Relaxed surfaces of Ni24Sn5Mn3 (Pm-3m)

Miller indices refer to the conventional cell with roughly a = 7.3 Å. A slab's termination, or an adsorbate's site, needn't be the most stable one. Unless it was free, the lattice is the bulk crystal's, which may come from another functional.

A (111) slab (9 Mn, 72 Ni and 15 Sn atoms, net moment 66.3 μB), relaxed in r2SCAN with the first 32 atoms held:
96
Lattice="10.3081 0 0 5.154 8.927 0 0 0 24.846" pbc="T T F"
Ni 10.308 4.467 11.348
Ni 9.023 6.693 11.348
Ni 11.593 6.693 11.348
Sn 0 0 11.354
Ni 2.626 0 11.354
Mn 5.154 0 11.354
Ni 7.682 0 11.354
Ni 3.869 2.234 11.359
Ni 6.439 2.234 11.359
Ni 1.313 2.274 11.354
Ni 8.995 2.274 11.354
Mn 2.577 4.464 11.354
Ni 5.154 4.46 11.359
Mn 7.731 4.464 11.354
Ni 3.841 6.653 11.354
Ni 6.467 6.653 11.354
Ni 8.995 5.193 13.418
Ni 11.621 5.193 13.418
Ni 10.308 7.467 13.418
Ni 3.869 0.75 13.458
Ni 6.439 0.75 13.458
Ni 1.313 0.758 13.498
Ni 8.995 0.758 13.498
Ni 2.584 2.976 13.458
Sn 5.154 2.976 13.458
Ni 7.724 2.976 13.458
Sn 10.308 2.976 13.458
Ni 3.869 5.202 13.458
Ni 6.439 5.202 13.458
Ni 5.154 7.411 13.498
Sn 7.731 7.439 13.458
Sn 12.885 7.439 13.458
Sn 5.154 2.976 6.902
Mn 10.308 2.98 7.111
Mn 7.735 7.437 7.111
Mn 12.881 7.437 7.111
Ni 1.251 0.722 7.209
Ni 3.889 0.691 7.213
Ni 6.419 0.691 7.213
Ni 9.057 0.722 7.209
Ni 2.543 3.023 7.213
Ni 7.765 3.023 7.213
Ni 3.808 5.214 7.213
Ni 6.501 5.214 7.213
Ni 8.989 5.19 7.219
Ni 11.627 5.19 7.219
Ni 5.154 7.483 7.209
Ni 10.308 7.474 7.219
Ni 10.308 1.531 9.213
Ni 9.028 3.717 9.25
Ni 11.588 3.717 9.25
Ni 7.733 5.96 9.25
Ni 12.883 5.96 9.25
Ni 6.48 8.162 9.213
Ni 9.013 8.177 9.25
Ni 11.603 8.177 9.25
Ni 14.137 8.162 9.213
Sn 2.587 1.494 9.257
Ni 5.154 1.492 9.28
Sn 7.721 1.494 9.257
Ni 3.869 3.717 9.28
Ni 6.439 3.717 9.28
Sn 5.154 5.94 9.257
Sn 10.308 5.951 9.267
Mn 2.584 1.492 15.516
Mn 7.724 1.492 15.516
Mn 5.154 5.943 15.516
Sn 10.308 5.951 15.518
Ni 5.154 1.463 15.563
Ni 10.308 1.452 15.575
Ni 3.844 3.732 15.563
Ni 6.464 3.732 15.563
Ni 8.961 3.693 15.571
Ni 11.656 3.693 15.571
Ni 7.678 5.914 15.571
Ni 12.938 5.914 15.571
Ni 6.411 8.201 15.575
Ni 9.026 8.248 15.571
Ni 11.59 8.248 15.571
Ni 14.205 8.201 15.575
Ni 3.881 2.24 17.518
Ni 6.428 2.24 17.518
Ni 9.025 2.224 17.525
Ni 11.591 2.224 17.525
Ni 5.154 4.446 17.518
Ni 6.439 6.704 17.525
Ni 14.177 6.704 17.525
Ni 7.722 8.926 17.525
Ni 12.894 8.926 17.525
Ni 10.308 4.405 17.561
Ni 8.969 6.725 17.561
Ni 11.648 6.725 17.561
Sn 0 0 17.925
Sn 5.154 0.004 17.919
Sn 2.58 4.462 17.919
Sn 7.728 4.462 17.919

A (100) slab (6 Mn, 48 Ni and 10 Sn atoms, net moment 43.4 μB), relaxed in r2SCAN with the first 32 atoms held:
64
Lattice="7.2889 0 0 0 7.2889 0 0 0 27.0309" pbc="T T F"
Ni 1.857 0 10.745
Ni 5.432 0 10.745
Ni 0 1.857 10.745
Ni 0 5.432 10.745
Ni 3.644 1.827 10.775
Ni 1.827 3.644 10.775
Ni 5.462 3.644 10.775
Ni 3.644 5.462 10.775
Sn 0 0 12.602
Sn 3.644 0 12.602
Ni 1.857 1.857 12.602
Ni 5.432 1.857 12.602
Sn 0 3.644 12.602
Mn 3.644 3.644 12.602
Ni 1.857 5.432 12.602
Ni 5.432 5.432 12.602
Ni 3.644 1.827 14.429
Ni 1.827 3.644 14.429
Ni 5.462 3.644 14.429
Ni 3.644 5.462 14.429
Ni 1.857 0 14.459
Ni 5.432 0 14.459
Ni 0 1.857 14.459
Ni 0 5.432 14.459
Sn 0 0 16.246
Mn 3.644 0 16.246
Ni 1.827 1.827 16.246
Ni 5.462 1.827 16.246
Mn 0 3.644 16.246
Sn 3.644 3.644 16.246
Ni 1.827 5.462 16.246
Ni 5.462 5.462 16.246
Ni 1.913 0 7.231
Ni 5.376 0 7.231
Ni 3.644 1.741 7.238
Ni 0 1.913 7.231
Ni 1.741 3.644 7.238
Ni 5.548 3.644 7.238
Ni 0 5.376 7.231
Ni 3.644 5.548 7.238
Sn 0 0 8.916
Sn 3.644 3.644 8.933
Mn 3.644 0 8.989
Ni 1.824 1.824 8.951
Ni 5.465 1.824 8.951
Mn 0 3.644 8.989
Ni 1.824 5.465 8.951
Ni 5.465 5.465 8.951
Ni 1.862 0 18.027
Ni 5.427 0 18.027
Ni 0 1.862 18.027
Ni 0 5.427 18.027
Ni 3.644 1.796 18.052
Ni 1.796 3.644 18.052
Ni 5.493 3.644 18.052
Ni 3.644 5.493 18.052
Ni 1.814 1.814 19.694
Ni 5.475 1.814 19.694
Ni 1.814 5.475 19.694
Ni 5.475 5.475 19.694
Mn 3.644 3.644 19.799
Sn 0 0 19.995
Sn 3.644 0 20.054
Sn 0 3.644 20.054

A (110) slab (6 Mn, 48 Ni and 10 Sn atoms, net moment 46.5 μB), relaxed in r2SCAN with the first 32 atoms held:
64
Lattice="7.2889 0 0 0 10.3081 0 0 0 23.3029" pbc="T T F"
Ni 0 0 9.668
Ni 3.644 0 9.71
Sn 0 2.577 9.717
Mn 3.644 2.577 9.717
Ni 3.644 5.154 9.724
Sn 0 7.731 9.717
Mn 3.644 7.731 9.717
Ni 0 5.154 9.766
Ni 1.857 1.313 10.981
Ni 5.432 1.313 10.981
Ni 1.827 3.869 11.009
Ni 5.462 3.869 11.009
Ni 1.827 6.439 11.009
Ni 5.462 6.439 11.009
Ni 1.857 8.995 10.981
Ni 5.432 8.995 10.981
Sn 0 0 12.294
Sn 3.644 0 12.294
Ni 0 2.626 12.294
Ni 3.644 2.584 12.294
Mn 0 5.154 12.294
Sn 3.644 5.154 12.294
Ni 0 7.682 12.294
Ni 3.644 7.724 12.294
Ni 1.857 1.313 13.607
Ni 5.432 1.313 13.607
Ni 1.827 3.869 13.579
Ni 5.462 3.869 13.579
Ni 1.827 6.439 13.579
Ni 5.462 6.439 13.579
Ni 1.857 8.995 13.607
Ni 5.432 8.995 13.607
Sn 3.644 0 7.01
Sn 0 5.154 7.047
Sn 3.644 5.154 7.024
Mn 0 0 7.193
Ni 0 2.582 7.254
Ni 3.644 2.573 7.284
Ni 0 7.726 7.254
Ni 3.644 7.736 7.284
Ni 1.848 1.278 8.4
Ni 5.441 1.278 8.4
Ni 1.868 3.868 8.428
Ni 5.421 3.868 8.428
Ni 1.868 6.44 8.428
Ni 5.421 6.44 8.428
Ni 1.848 9.03 8.4
Ni 5.441 9.03 8.4
Mn 3.644 2.588 14.818
Ni 3.644 5.154 14.847
Mn 3.644 7.72 14.818
Ni 3.644 0 14.861
Ni 0 5.154 14.901
Ni 0 0 14.971
Sn 0 2.583 15.083
Sn 0 7.725 15.083
Ni 1.975 1.234 16.008
Ni 5.314 1.234 16.008
Ni 1.968 3.929 15.994
Ni 5.321 3.929 15.994
Ni 1.968 6.379 15.994
Ni 5.321 6.379 15.994
Ni 1.975 9.074 16.008
Ni 5.314 9.074 16.008
